Relaxed structures: amorphous SiO2/HfO2 with an oxide layer of 50% Al and 50% Yb

Each slab has the added oxide between SiO2 below and HfO2 above. Learned potentials melted, quenched and relaxed it. DFT then relaxed only its middle, for up to 12 steps.

A slab (Al4Hf24O108Si24Yb4), relaxed in r2SCAN:
164
Lattice="10.5 0 0 0 10.5 0 0 0 29" pbc="T T F"
O 4.016 4.548 5.469
O 9.2 5.596 5.54
O 5.059 8.904 5.549
O 1.372 5.433 5.588
O 3.246 7.139 5.648
O 6.581 5.103 5.674
O 7.426 7.683 5.714
O 5.934 2.507 5.832
O 7.062 10.428 5.786
O 8.515 2.015 5.935
O 2.529 9.743 5.927
O 0.161 3.307 6.108
Si 5.436 4.038 6.14
Si 2.9 5.617 6.056
Si 7.759 6.128 6.123
O 0.315 0.647 6.238
Si 3.629 8.592 6.22
Si 6.535 8.962 6.215
Si 0.003 4.905 6.261
Si 7.073 1.446 6.366
Si 9.963 1.967 6.638
Si 1.467 10.311 7.011
O 2.956 5.472 7.681
O 7.894 6.068 7.734
O 0.84 8.974 7.73
O 5.168 4.098 7.755
O 10.377 5.223 7.86
O 3.792 8.636 7.856
O 6.391 8.9 7.854
O 7.075 1.338 7.984
O 2.117 0.875 8.085
O 5.305 6.587 8.215
O 9.82 1.981 8.258
Si 4.356 5.309 8.479
O 4.625 1.343 8.564
Si 5.158 8.145 8.597
Si 9.157 5.873 8.713
O 9.227 9.999 8.913
Si 10.332 8.817 9.006
O 9.652 7.379 9.081
Si 3.178 1.068 9.287
Si 6.164 1.658 9.282
Si 9.158 1.032 9.445
O 4.235 5.06 10.055
O 8.745 5.15 10.058
O 7.68 1.216 10.203
O 5.058 8.33 10.204
O 3.446 10.279 10.209
O 2.356 2.03 10.329
O 5.801 2.645 10.445
O 0.65 9.044 10.37
O 10.2 1.33 10.634
Si 4.066 9.176 11.175
Si 1.121 1.65 11.325
O 6.55 5.166 11.506
Si 4.88 5.062 11.571
Si 8.149 5.326 11.554
O 2.712 8.473 11.807
Si 1.196 9.198 11.864
O 8.667 3.851 12.149
O 1.404 0.281 12.194
Yb 6.946 2.42 12.249
O 0.834 2.988 12.219
O 4.628 3.657 12.33
O 4.258 6.277 12.38
O 8.771 6.476 12.43
O 4.845 9.726 12.455
O 0.474 8.239 12.937
Si 9.966 3.313 13.032
O 8.347 9.206 13.259
Al 9.308 7.781 13.439
O 6.685 0.703 13.59
O 9.305 1.941 13.564
Yb 2.794 7.109 13.606
Si 5.154 0.193 13.736
O 4.122 1.397 13.83
Al 4.442 3.118 13.956
O 6.314 3.355 14.202
O 10.238 4.31 14.245
O 3.488 4.201 14.928
O 1.325 6.345 14.869
O 2.602 8.733 14.958
Hf 7.642 9.618 14.973
O 5.38 9.678 15.049
O 8.748 7.712 15.21
Al 9.624 1.767 15.262
O 4.459 6.969 15.341
O 8.929 0.284 15.825
Si 6.672 3.162 15.788
Hf 0.841 4.72 15.841
Al 4.135 8.649 15.773
O 0.737 2.301 15.862
O 8.266 2.771 16.094
O 5.522 2.066 16.197
Hf 4.315 5.313 16.355
O 6.269 4.575 16.542
Yb 1.557 7.655 16.64
O 10.344 6.108 16.966
O 2.428 5.657 17.082
Hf 8.789 7.441 17.223
O 7.174 8.733 17.162
O 3.447 8.63 17.393
O 3.275 3.408 17.529
O 10.298 8.705 17.469
O 10.422 3.715 17.639
Hf 1.53 2.252 17.781
Hf 4.815 2.078 18.073
Hf 8.692 2.185 18.142
O 2.951 0.908 18.223
O 6.787 2.668 18.287
O 0.061 1.101 18.443
O 4.729 5.687 18.395
O 8.375 5.951 18.598
O 5.291 0.276 18.737
O 8.246 0.415 18.921
Yb 6.59 4.707 18.983
Hf 6.792 9.481 19.044
Hf 3.016 4.861 19.13
Hf 10.184 5.042 19.117
Hf 3.465 9.637 19.084
Hf 10.155 9.79 19.151
O 1.386 5.993 19.415
O 1.538 9.038 19.548
O 1.574 3.34 19.56
O 4.797 3.386 19.638
O 8.746 3.492 19.622
O 8.578 8.486 19.565
O 5.081 8.49 19.661
O 3.269 4.597 21.231
O 6.771 4.598 21.23
O 10.269 4.597 21.229
O 3.268 9.849 21.242
O 6.771 9.848 21.24
O 10.267 9.848 21.245
O 3.269 2.068 21.43
O 6.766 2.069 21.43
O 10.267 2.069 21.431
O 3.269 7.323 21.435
O 6.768 7.321 21.434
O 10.269 7.322 21.435
Hf 1.519 3.183 21.712
Hf 5.018 3.182 21.714
Hf 8.517 3.184 21.712
Hf 1.519 8.436 21.727
Hf 5.019 8.434 21.725
Hf 8.518 8.435 21.726
Hf 3.268 0.599 22.825
Hf 6.768 0.597 22.824
Hf 10.267 0.601 22.826
Hf 3.268 5.844 22.817
Hf 6.768 5.844 22.817
Hf 10.268 5.843 22.817
O 1.518 1.745 23.241
O 5.016 1.742 23.245
O 8.516 1.744 23.243
O 1.518 4.548 23.187
O 5.019 4.548 23.187
O 8.521 4.549 23.187
O 1.518 6.989 23.246
O 5.017 6.989 23.247
O 8.516 6.989 23.245
O 1.519 9.803 23.202
O 5.022 9.8 23.199
O 8.516 9.802 23.201

A slab (Al4Hf24O108Si24Yb4), relaxed in r2SCAN:
164
Lattice="10.5 0 0 0 10.5 0 0 0 29" pbc="T T F"
O 6.726 3.791 5.285
O 4.233 2.712 5.355
O 1.91 1.123 5.744
O 9.252 4.657 5.781
O 4.84 5.424 5.949
Si 5.255 3.833 5.97
O 0.233 6.815 6.098
O 0.331 9.541 6.12
Si 3.357 1.663 6.271
Si 7.985 3.82 6.313
O 4.16 0.255 6.499
O 8.288 2.269 6.631
O 8.543 8.26 6.574
Si 10.364 5.351 6.737
Si 10.164 8.204 6.733
Si 1.011 0.326 6.846
O 1.026 4.237 6.879
O 6.202 9.382 6.973
O 4.175 7.852 7.105
Si 4.406 6.244 7.315
Si 4.647 9.438 7.352
O 10.489 1.35 7.551
O 2.946 2.609 7.552
O 5.408 3.419 7.567
Si 7.622 9.087 7.627
O 7.623 4.59 7.703
O 3.037 5.492 7.705
Si 8.918 1.454 7.87
Si 2.288 4.052 7.88
O 8.337 10.475 7.963
O 1.908 10.267 8.07
O 9.9 5.67 8.269
O 10.433 8.205 8.347
O 5.475 5.844 8.523
Si 6.268 4.406 8.556
O 4.267 9.809 8.893
O 7.386 8.302 9.012
O 8.599 2.178 9.267
Si 10.288 6.881 9.275
Si 2.881 10.492 9.336
O 1.991 3.875 9.469
O 3.212 1.48 9.896
O 6.611 3.809 9.992
O 1.069 6.77 10.279
O 9.06 6.909 10.393
Si 7.668 2.649 10.528
Si 2.314 2.685 10.519
Si 7.844 8.032 10.519
O 2.215 9.639 10.515
O 0.911 1.965 10.906
O 8.572 9.361 11.07
O 6.821 1.619 11.399
O 8.795 3.379 11.462
O 6.928 7.506 11.732
O 3.037 3.277 11.847
Si 1.503 6.771 11.84
O 2.814 5.869 12.001
Si 2.638 9.613 12.067
O 9.789 0.488 12.416
Si 0.641 1.325 12.366
O 4.157 9.334 12.381
O 1.782 8.273 12.54
Si 8.825 9.739 12.63
O 1.966 0.451 12.757
Si 3.079 4.528 12.908
Si 9.208 3.212 13.01
O 0.404 6.447 12.975
Yb 8.624 6.586 13.052
O 0.194 2.561 13.313
Yb 6.231 1.28 13.396
O 4.626 4.747 13.444
O 9.636 8.584 13.44
O 7.377 9.925 13.375
O 9.354 4.686 13.576
Yb 5.712 8.417 13.564
O 8.024 2.494 13.831
O 2.021 4.386 14.111
Al 0.735 7.977 14.198
O 6.897 6.815 14.299
O 4.894 10.348 14.643
O 4.809 2.582 14.77
Si 5.133 4.172 14.894
O 1.615 9.414 14.924
Hf 0.336 5.093 15.107
O 9.469 6.606 15.17
Al 3.393 9.541 15.225
O 1.616 6.774 15.286
O 4.085 7.911 15.262
O 6.689 4.301 15.4
O 6.897 1.334 15.558
Al 7.87 2.894 15.64
O 9.631 0.447 15.674
O 9.463 3.719 15.907
O 4.19 5.005 15.977
Al 3.21 6.581 16.026
Hf 7.631 6.542 16.146
Hf 0.919 0.281 16.419
Hf 4.963 1.176 16.38
O 3.101 0.325 16.466
O 7.635 8.451 16.468
Hf 7.96 10.385 16.59
O 0.716 5.095 17.272
O 5.982 10.351 17.383
O 0.927 2.046 17.494
O 7.997 2.489 17.513
O 5.188 2.794 17.65
O 6.195 5.942 17.647
O 0.545 9.338 17.591
O 8.71 5.749 17.718
O 3.148 6.366 17.835
Hf 9.498 3.952 17.951
Hf 4.581 4.731 18.09
O 8.512 10.31 18.498
O 2.878 4.005 19.008
Hf 1.575 5.766 18.963
Hf 6.756 2.55 19.195
Yb 6.644 9.315 19.219
Hf 1.581 2.381 19.298
Hf 10.059 9.204 19.255
Hf 7.398 6.12 19.361
O 8.429 7.871 19.395
O 8.177 4.064 19.501
O 0.395 3.969 19.623
O 5.664 4.219 19.727
O 0.592 7.415 19.65
O 0.507 0.629 19.783
O 5.936 0.803 19.804
O 5.836 7.434 19.79
O 1.786 2.355 21.386
O 7.036 2.357 21.385
O 1.784 5.845 21.387
O 7.035 5.848 21.387
O 1.782 9.346 21.383
O 7.032 9.351 21.382
O 4.509 2.348 21.586
O 9.757 2.349 21.58
O 4.506 5.845 21.586
O 9.757 5.848 21.583
O 4.504 9.344 21.58
O 9.755 9.349 21.574
Hf 0.37 0.599 21.866
Hf 5.618 0.595 21.867
Hf 0.373 4.098 21.87
Hf 5.623 4.097 21.873
Hf 0.369 7.598 21.866
Hf 5.618 7.595 21.869
Hf 3.034 2.345 22.973
Hf 8.284 2.347 22.97
Hf 3.033 5.843 22.975
Hf 8.284 5.848 22.972
Hf 3.031 9.341 22.97
Hf 8.283 9.347 22.965
O 1.736 0.599 23.339
O 6.987 0.601 23.339
O 1.739 4.098 23.348
O 6.99 4.101 23.349
O 1.736 7.595 23.342
O 6.988 7.602 23.34
O 4.176 0.59 23.393
O 9.428 0.595 23.39
O 4.182 4.093 23.399
O 9.432 4.096 23.393
O 4.177 7.595 23.397
O 9.429 7.601 23.391

A slab (Al4Hf24O108Si24Yb4), relaxed in r2SCAN:
164
Lattice="10.5 0 0 0 10.5 0 0 0 29" pbc="T T F"
O 2.177 1.953 5.037
O 4.917 3.121 5.299
O 10.025 1.533 5.455
O 7.594 2.522 5.551
O 1.139 9.95 5.557
O 7.888 10.375 5.684
Si 1.027 1.058 5.815
Si 3.613 2.255 5.81
O 4.228 0.771 5.984
Si 8.544 1.323 6.1
Si 6.32 3.353 6.136
O 6.665 4.953 6.143
O 7.317 7.693 6.081
O 0.892 7.412 6.296
O 9.104 5.886 6.417
O 3.289 8.769 6.435
O 0.946 4.78 6.638
Si 1.653 8.799 6.604
Si 7.544 6.204 6.724
Si 7.343 9.203 6.684
Si 0.102 6.146 6.945
Si 4.272 9.977 6.953
O 3.107 3.1 7.11
O 5.803 9.532 7.076
O 1.308 1.248 7.421
O 6.145 2.661 7.614
Si 2.081 4.221 7.645
O 8.712 1.345 7.744
O 3.034 5.487 8.001
O 8.376 9.32 7.964
O 1.35 9.315 8.146
O 3.615 0.023 8.338
O 7.179 6.339 8.302
Si 2.012 0.276 8.532
O 10.498 6.438 8.525
Si 8.544 0.18 8.868
O 5.079 4.573 8.987
Si 5.911 3.221 9.105
Si 4.093 5.835 9.108
O 4.614 7.321 9.09
O 1.606 3.872 9.193
O 7.175 0.43 9.656
O 7.277 3.857 9.682
Si 7.389 5.502 9.728
O 9.74 0.143 9.924
O 1.701 0.846 10.005
Si 10.174 6.417 10.086
O 5.314 2.156 10.189
O 8.904 5.48 10.252
Si 2.022 4.603 10.622
O 3.362 5.586 10.559
Si 6.029 0.735 10.734
O 9.719 7.846 10.74
Si 0.393 0.61 10.944
O 0.886 5.761 10.92
O 6.496 6.196 10.912
O 5.054 10.002 10.944
Yb 4.652 8.013 11.033
O 10.341 1.871 11.807
O 2.339 3.557 11.779
O 0.843 9.892 11.918
O 6.629 1.211 12.166
O 2.761 7.917 12.301
Si 9.179 8.052 12.272
O 8.341 9.367 12.552
Al 6.786 6.215 12.698
O 8.483 6.713 12.875
O 5.368 7.251 12.943
Si 1.477 8.772 12.873
Yb 5.532 3.021 12.995
O 0.138 4.343 13.031
Si 10.185 2.786 13.149
O 0.141 7.737 13.126
O 6.9 4.656 13.489
O 4.164 4.892 13.686
O 8.742 2.85 13.831
Yb 2.342 3.743 13.834
Al 0.043 5.944 13.798
Hf 7.436 0.195 13.903
Hf 3.617 6.733 13.877
O 3.892 2.308 14.176
O 0.721 2.163 14.291
O 1.763 5.962 14.293
O 1.899 9.3 14.292
O 6.387 1.877 14.529
Al 8.157 4.288 14.687
O 9.056 0.331 14.861
O 6.302 9.372 14.894
O 9.563 5.489 15.261
O 6.691 6.708 15.476
O 4.171 7.817 15.496
Al 10.27 1.318 15.572
Si 5.806 8.072 15.709
Hf 4.874 1.748 15.854
O 7.443 3.985 16.337
Yb 2.235 9.374 16.281
O 3.692 0.352 16.608
O 9.738 2.611 16.64
O 0.68 0.325 16.709
O 6.371 0.974 16.953
O 3.769 2.926 17.112
Hf 10.458 6.062 17.253
O 1.164 7.738 17.262
Si 8.575 3.357 17.419
O 1.703 5.103 17.435
Hf 7.094 6.035 17.35
O 5.982 8.073 17.358
O 8.779 7.371 17.537
O 5.223 5.407 17.678
O 8.94 4.857 17.997
Hf 3.502 4.631 18.064
O 8.801 10.367 18.453
Hf 3.526 1.101 18.551
Hf 0.257 0.444 18.695
O 8.193 2.482 18.731
O 2.172 9.893 18.667
Hf 6.862 0.673 18.761
O 1.683 2.044 18.887
O 5.236 2.171 19.03
O 4.804 10.065 19.003
Hf 1.622 7.982 19.224
Hf 5.357 8.188 19.264
Hf 8.716 8.381 19.269
O 0.09 6.556 19.387
O 6.959 6.682 19.409
O 3.447 6.888 19.387
O 0.038 9.171 19.717
O 6.99 9.271 19.745
O 3.418 4.131 20.075
O 10.429 3.978 20.42
O 6.935 4.059 20.45
O 10.372 1.452 20.572
O 6.988 1.541 20.695
O 3.408 1.584 20.674
Hf 1.621 2.934 20.768
Hf 5.257 2.99 20.836
Hf 8.66 3.046 20.825
O 1.682 7.45 21.207
O 5.184 7.449 21.201
O 8.696 7.446 21.206
Hf 3.453 5.915 21.404
Hf 6.958 5.913 21.404
Hf 10.453 5.912 21.405
O 1.702 4.927 21.902
O 5.203 4.929 21.901
O 8.702 4.923 21.911
O 1.687 10.02 21.884
O 5.192 10.022 21.872
O 8.687 10.016 21.886
Hf 3.434 0.621 22.421
Hf 6.935 0.621 22.432
Hf 10.432 0.619 22.431
O 1.692 1.957 22.586
O 5.191 1.957 22.588
O 8.693 1.953 22.604
Hf 8.692 8.349 23.014
Hf 1.689 8.352 23.012
Hf 5.19 8.357 23.007
O 3.443 7.102 23.145
O 6.943 7.104 23.142
O 10.443 7.098 23.151
O 3.445 9.543 23.724
O 6.932 9.542 23.732
O 10.438 9.539 23.732

A slab (Al4Hf24O108Si24Yb4), relaxed in r2SCAN:
164
Lattice="10.5 0 0 0 10.5 0 0 0 29" pbc="T T F"
O 7.251 0.693 5.403
O 0.292 7.362 5.434
O 4.544 0.043 5.486
O 9.718 9.804 5.518
O 3.735 7.748 5.628
O 1.915 9.595 5.558
O 5.562 2.706 5.876
O 0.119 4.393 5.851
Si 5.759 1.071 6.04
Si 0.486 8.895 6.003
Si 3.477 9.357 6.008
Si 8.717 0.44 6.135
O 9.642 1.796 6.133
O 4.323 5.068 6.133
Si 0.344 5.976 6.33
Si 3.5 6.407 6.59
Si 5.507 4.121 6.748
Si 10.071 3.192 6.845
O 1.92 6.02 6.808
O 6.832 5.11 6.88
O 9.479 6.137 7.26
O 5.866 0.78 7.636
O 8.721 3.647 7.61
O 0.529 8.757 7.637
O 3.595 9.379 7.637
O 8.28 10.356 7.606
Si 8.234 5.179 7.747
O 4.152 6.838 8.017
O 6.113 8.684 8.022
O 0.654 3.058 8.061
O 5.189 3.599 8.256
Si 6.819 10.139 8.289
Si 4.563 8.34 8.441
O 0.574 0.648 8.633
O 2.882 2.071 8.65
Si 1.316 2.026 9.042
Si 0.458 9.596 9.009
Si 4.253 2.702 9.27
O 7.802 5.318 9.295
O 9.553 9.152 9.657
O 4.889 1.34 9.911
O 7.276 10.377 9.85
O 4.557 8.932 10.025
O 1.55 9.104 10.155
O 3.822 3.734 10.421
O 0.931 2.527 10.524
O 7.316 7.835 10.485
Si 8.218 9.111 10.54
O 6.915 3.07 10.746
Si 7.742 4.485 10.696
Si 4.595 10.483 10.806
O 9.34 4.271 11.104
O 1.523 4.942 11.215
Si 0.358 3.785 11.383
O 3.144 0.114 11.484
Al 7.018 1.421 11.463
Si 3.099 4.637 11.566
O 8.798 1.501 11.662
Si 1.83 9.673 11.692
O 5.808 0.108 11.826
O 6.914 5.356 11.791
Yb 5.83 7.215 11.776
O 4.125 5.83 11.868
O 0.569 0.127 11.987
O 8.651 9.486 12.061
Si 9.539 0.296 12.433
O 3.149 3.659 12.89
O 0.35 3.332 12.954
O 2.07 8.741 12.999
Yb 5.605 4.051 13.06
O 6.815 2.022 13.215
O 6.21 8.121 13.524
Yb 8.847 2.865 13.9
Al 1.822 3.121 13.948
O 9.481 0.715 13.983
O 7.345 4.332 14.373
O 1.863 1.558 14.665
Si 6.239 1.554 14.71
O 4.936 5.227 14.69
Al 2.232 8.683 14.746
Si 6.73 8.96 14.777
O 6.065 10.48 14.762
O 5.09 2.669 14.885
O 8.283 8.963 15.126
O 1.74 4.379 15.196
O 3.215 7.467 15.566
O 3.116 9.998 15.616
O 9.873 2.916 15.659
O 0.738 8.467 15.723
O 7.333 2.106 15.84
Hf 3.307 5.519 15.774
Yb 9.817 10.174 15.773
Si 2.394 0.94 16.045
Hf 6.231 4.232 16.034
O 5.999 8.333 16.128
Hf 0.201 4.253 16.723
O 3.352 1.944 16.853
O 9.833 6.112 17.041
O 1.184 0.48 17.06
O 4.527 4.858 17.128
O 7.142 5.717 17.09
Hf 4.205 8.833 17.174
O 8.692 0.294 17.424
O 1.898 5.73 17.421
Al 6.694 7.383 17.439
Hf 0.8 7.474 17.505
O 4.972 10.467 17.817
Hf 7.893 2.074 17.92
O 6.105 3.025 17.936
O 8.872 3.811 18.136
O 1.004 3.308 18.183
O 5.085 7.293 18.181
O 2.439 8.675 18.163
Hf 4.443 1.808 18.436
O 7.966 7.993 18.472
O 10.434 8.852 18.648
Hf 8.665 5.688 18.787
Hf 1.458 10.32 19.049
Hf 4.991 5.314 19.075
O 3.681 3.611 19.236
Hf 8.66 9.8 19.173
Hf 1.934 4.628 19.269
O 7.271 0.942 19.461
O 0.047 6.009 19.529
O 10.256 0.682 19.636
O 3.087 0.886 19.583
O 6.859 5.832 19.663
O 3.302 6.117 19.673
O 1.62 4.811 21.25
O 5.12 4.808 21.248
O 1.622 10.061 21.247
O 5.119 10.057 21.248
O 8.617 10.06 21.245
O 8.617 4.811 21.251
O 1.62 2.087 21.443
O 5.119 2.084 21.443
O 8.619 2.087 21.442
O 1.619 7.336 21.441
O 5.119 7.333 21.442
O 8.618 7.335 21.442
Hf 3.369 0.97 21.734
Hf 6.869 0.97 21.733
Hf 10.369 0.973 21.73
Hf 3.368 6.219 21.731
Hf 6.868 6.219 21.733
Hf 10.368 6.221 21.734
Hf 1.62 3.556 22.834
Hf 5.12 3.555 22.831
Hf 8.619 3.555 22.833
Hf 1.62 8.806 22.83
Hf 5.119 8.803 22.832
Hf 8.619 8.806 22.829
O 3.37 4.847 23.204
O 6.867 4.846 23.206
O 10.369 4.849 23.206
O 3.368 10.097 23.206
O 6.87 10.097 23.204
O 10.368 10.099 23.199
O 3.369 2.406 23.26
O 6.87 2.406 23.259
O 10.369 2.408 23.258
O 3.368 7.655 23.256
O 6.869 7.656 23.258
O 10.369 7.659 23.257

A slab (Al4Hf24O108Si24Yb4), relaxed in r2SCAN:
164
Lattice="10.5 0 0 0 10.5 0 0 0 29" pbc="T T F"
O 6.674 5.241 5.381
O 9.338 4.465 5.522
O 5.724 2.921 5.625
O 8.583 6.984 5.611
O 5.652 0.36 5.755
O 3.814 4.537 5.836
O 7.84 9.416 5.849
O 0.932 2.723 5.898
O 0.122 8.522 5.853
Si 8.158 5.497 6.011
O 5.369 8.294 6.001
O 1.144 0.239 6.096
Si 5.435 4.437 6.08
O 3.397 1.702 6.188
O 3.029 6.829 6.217
Si 9.041 8.372 6.267
Si 5.002 1.686 6.371
Si 6.322 9.556 6.415
Si 0.051 3.935 6.476
Si 1.845 1.586 6.598
O 1.177 5.092 6.698
O 2.973 9.179 6.742
Si 1.333 9.261 6.699
Si 2.759 5.348 6.799
Si 4.019 7.942 6.833
O 5.596 4.886 7.642
O 8.157 5.403 7.638
O 5.412 1.902 7.916
O 9.838 3.473 7.87
O 8.956 8.503 7.889
O 6.14 9.698 8.033
O 1.737 1.59 8.218
O 4.577 7.365 8.27
O 0.969 8.95 8.256
O 3.217 5.222 8.382
Si 8.679 4.283 8.688
Si 4.744 5.787 8.695
Si 9.995 9.21 8.901
O 9.903 0.354 8.951
O 7.448 3.324 9.147
Si 6.212 2.252 9.309
Si 0.634 1.402 9.425
Si 6.449 9.76 9.649
O 6.764 0.84 9.895
O 9.21 5.281 9.857
O 0.468 2.958 9.956
O 10.207 7.997 10.003
O 5.223 5.649 10.208
O 7.734 8.916 10.302
O 5.253 2.916 10.441
O 5.136 9.222 10.415
Si 10.018 6.499 10.556
O 0.964 0.618 10.8
O 0.924 5.685 10.937
O 3.432 1.212 10.994
O 2.818 3.792 10.966
Si 1.209 3.987 10.966
Si 3.964 2.685 11.391
O 2.63 9.267 11.436
Si 2.263 0.318 11.7
Si 5.359 6.24 11.726
Si 7.949 8.063 11.745
Si 4.2 8.903 11.709
O 6.742 7.02 11.776
O 9.238 6.949 11.925
O 4.149 7.29 11.972
O 0.587 3.726 12.407
O 5.337 5.14 12.902
O 8.02 9.088 12.938
O 4.143 2.681 13.023
O 4.66 9.763 12.962
O 2.107 0.781 13.245
Yb 0.85 5.776 13.436
O 2.585 4.629 13.992
Yb 1.473 2.732 14.083
Yb 4.199 0.615 14.439
Hf 4.459 4.349 14.437
Al 7.256 9.228 14.487
O 0.467 7.527 14.695
O 6.434 0.275 14.763
O 0.15 4.3 14.759
O 6.242 7.913 14.896
O 5.283 2.673 15.447
O 8.701 9.023 15.642
Al 6.755 1.686 15.697
O 4.125 6.079 15.703
Al 4.765 7.754 15.669
O 2.634 2.099 15.769
Si 9.861 7.844 15.814
O 3.794 9.305 15.754
O 8.241 2.522 15.885
O 9.39 6.293 16.162
Al 0.056 4.936 16.301
O 1.597 4.91 17.205
O 7.032 0.812 17.39
O 10.173 8.312 17.41
Hf 3.325 2.531 17.549
O 4.746 7.757 17.548
O 4.287 0.788 17.656
O 9.662 0.851 17.701
O 9.751 4.173 17.667
O 4.28 4.253 17.687
O 7.094 4.253 17.654
O 2.191 7.77 17.673
Hf 8.381 2.591 17.826
Hf 3.277 6.061 17.802
O 7.464 7.871 17.793
Hf 3.416 9.4 17.752
Hf 8.44 9.639 17.869
Yb 8.289 5.947 17.998
O 1.684 2.526 18.715
O 1.758 9.92 18.838
Hf 5.798 0.841 19.135
Hf 0.66 4.393 19.149
Hf 0.733 7.853 19.11
Hf 0.446 0.891 19.185
Hf 5.78 4.271 19.154
Hf 5.998 7.816 19.199
O 6.971 2.475 19.371
O 1.828 6.032 19.42
O 7.027 9.701 19.375
O 4.43 6.096 19.527
O 9.848 6.167 19.494
O 4.486 9.473 19.539
O 4.442 2.531 19.576
O 9.78 2.631 19.645
O 6.875 6.021 19.553
O 9.758 9.535 19.587
O 0.388 0.827 21.242
O 5.636 0.819 21.238
O 0.381 4.336 21.239
O 5.63 4.322 21.233
O 0.389 7.841 21.25
O 5.638 7.817 21.241
O 3.107 0.826 21.434
O 8.357 0.826 21.438
O 3.101 4.325 21.425
O 8.353 4.332 21.432
O 3.107 7.828 21.437
O 8.359 7.83 21.445
Hf 4.217 2.576 21.715
Hf 9.467 2.581 21.719
Hf 4.221 6.074 21.716
Hf 9.471 6.08 21.729
Hf 4.223 9.576 21.721
Hf 9.475 9.581 21.733
Hf 1.634 0.829 22.827
Hf 6.883 0.824 22.826
Hf 1.633 4.329 22.822
Hf 6.879 4.324 22.821
Hf 1.639 7.83 22.832
Hf 6.884 7.823 22.829
O 0.333 2.588 23.193
O 2.777 2.58 23.244
O 5.582 2.575 23.191
O 8.024 2.577 23.244
O 0.34 6.084 23.202
O 2.783 6.075 23.243
O 5.586 6.068 23.194
O 0.339 9.588 23.213
O 2.782 9.581 23.249
O 5.587 9.572 23.199
O 8.029 6.073 23.253
O 8.029 9.577 23.255

A slab (Al4Hf24O108Si24Yb4), relaxed in r2SCAN:
164
Lattice="10.5 0 0 0 10.5 0 0 0 29" pbc="T T F"
O 9.456 5.36 5.386
O 6.75 5.894 5.408
O 4.896 7.964 5.382
O 4.37 0.25 5.683
O 0.571 7.324 5.683
O 1.628 4.806 5.769
O 4.18 5.397 5.84
O 2.514 9.02 5.784
Si 5.356 6.507 6.001
O 6.089 2.103 6.149
O 3.513 2.834 6.128
Si 0.357 5.767 6.122
Si 4.083 9.208 6.107
O 0.042 10.028 6.137
Si 8.049 5.33 6.213
Si 1.043 8.726 6.343
Si 3.06 4.377 6.441
Si 4.574 1.642 6.501
O 7.927 3.803 6.721
O 8.487 1.21 6.918
Si 7.349 2.369 7.13
Si 9.803 0.37 7.341
O 8.207 6.273 7.534
O 5.62 6.753 7.584
O 0.142 5.611 7.743
O 4.476 9.098 7.687
O 1.114 8.47 7.935
O 0.369 1.413 8.045
O 4.504 1.344 8.105
O 2.906 4.525 8.065
Si 4.758 7.742 8.521
O 9.441 9.755 8.469
Si 9.351 6.058 8.648
O 6.78 2.412 8.666
O 3.315 7.041 8.688
Si 0.017 8.71 9.093
Si 5.508 1.63 9.328
Si 2.912 5.578 9.316
O 9.633 7.427 9.451
Si 0.555 1.812 9.603
O 9.351 4.96 9.835
O 5.606 8.092 9.846
O 0.89 3.343 9.911
O 5.94 0.247 10.042
O 1.889 1.025 10.037
O 1.508 5.745 10.155
O 3.588 9.511 10.263
O 4.73 2.536 10.394
O 4.011 5.057 10.422
O 0.876 9.169 10.406
O 9.711 1.464 10.471
Si 0.315 4.701 10.547
Si 5.176 9.444 10.653
Si 2.182 10.103 10.712
Si 4.376 3.773 11.344
Si 9.478 1.503 12.084
O 10.498 4.691 12.149
O 5.431 9.325 12.213
O 3.11 3.417 12.326
O 2.391 10.396 12.288
O 5.659 3.953 12.35
O 8.979 0.077 12.628
O 8.654 2.857 12.57
O 0.473 1.759 12.711
O 8.101 5.601 12.946
Si 9.147 4.362 13.038
Si 1.544 0.748 13.344
O 5.859 1.484 13.496
Si 5.875 3.055 13.701
Si 2.915 3.254 13.94
O 7.598 8.382 13.947
Hf 6.202 10.009 13.889
O 0.818 10.076 14.2
O 2.499 1.685 14.274
Hf 9.284 9.475 14.346
O 4.454 3.414 14.558
O 2.054 4.353 14.668
O 9.454 4.464 14.681
Hf 7.928 6.535 14.695
O 6.894 3.771 14.772
O 7.791 0.308 14.868
O 9.734 7.454 15.088
Yb 0.799 5.84 15.433
O 5.328 9.307 15.435
O 6.1 6.555 15.572
O 2.141 7.394 15.867
Al 8.215 3.849 16.078
Yb 1.631 9.489 16.1
Yb 5.175 4.686 16.176
O 9.71 10.024 16.235
Al 8.423 0.706 16.403
O 9.037 2.337 16.604
O 8.406 5.57 16.754
Hf 5.506 8.023 16.933
O 6.787 3.596 17.325
O 7.561 8.236 17.436
O 3.625 8.952 17.375
O 3.834 3.755 17.483
O 0.665 6.011 17.546
O 1.503 0.482 17.561
O 4.315 6.331 17.573
O 7.295 0.713 17.744
O 0.801 3.043 17.808
O 0.666 8.469 17.751
O 4.409 1.196 17.91
Hf 9.375 7.356 17.885
Hf 2.439 7.318 17.986
Hf 2.597 2.226 18.167
Al 9.79 2.292 18.244
Al 5.992 1.967 18.393
O 5.672 8.819 18.926
O 9.125 3.591 19.173
Yb 0.667 4.659 19.209
Hf 7.462 4.689 19.193
Hf 7.44 9.746 19.172
Hf 0.706 9.962 19.196
Hf 4.051 10.051 19.17
Hf 4.187 4.794 19.252
O 9.291 8.895 19.272
O 9.714 0.951 19.391
O 5.825 3.405 19.504
O 9.188 6.173 19.495
O 2.421 8.784 19.514
O 2.498 6.072 19.598
O 2.438 0.859 19.744
O 2.594 3.522 19.657
O 5.959 5.979 19.651
O 5.977 0.726 19.765
O 0.664 4.92 21.312
O 4.171 4.921 21.314
O 7.665 4.917 21.316
O 0.664 10.17 21.312
O 4.174 10.17 21.313
O 7.665 10.168 21.316
O 0.664 2.193 21.505
O 4.167 2.195 21.506
O 7.663 2.193 21.512
O 0.666 7.445 21.504
O 4.168 7.445 21.508
O 7.667 7.444 21.51
Hf 2.416 1.081 21.796
Hf 5.915 1.078 21.801
Hf 9.414 1.078 21.798
Hf 2.417 6.331 21.796
Hf 5.917 6.328 21.799
Hf 9.415 6.329 21.797
Hf 0.665 3.665 22.894
Hf 4.166 3.664 22.896
Hf 7.665 3.664 22.899
Hf 0.668 8.915 22.894
Hf 4.17 8.915 22.896
Hf 7.668 8.914 22.899
O 2.414 2.517 23.32
O 5.913 2.514 23.326
O 9.416 2.516 23.323
O 2.415 4.957 23.265
O 5.915 4.955 23.273
O 9.414 4.957 23.27
O 2.417 7.767 23.321
O 5.918 7.763 23.325
O 9.419 7.766 23.322
O 2.417 10.207 23.264
O 5.916 10.205 23.274
O 9.416 10.207 23.271
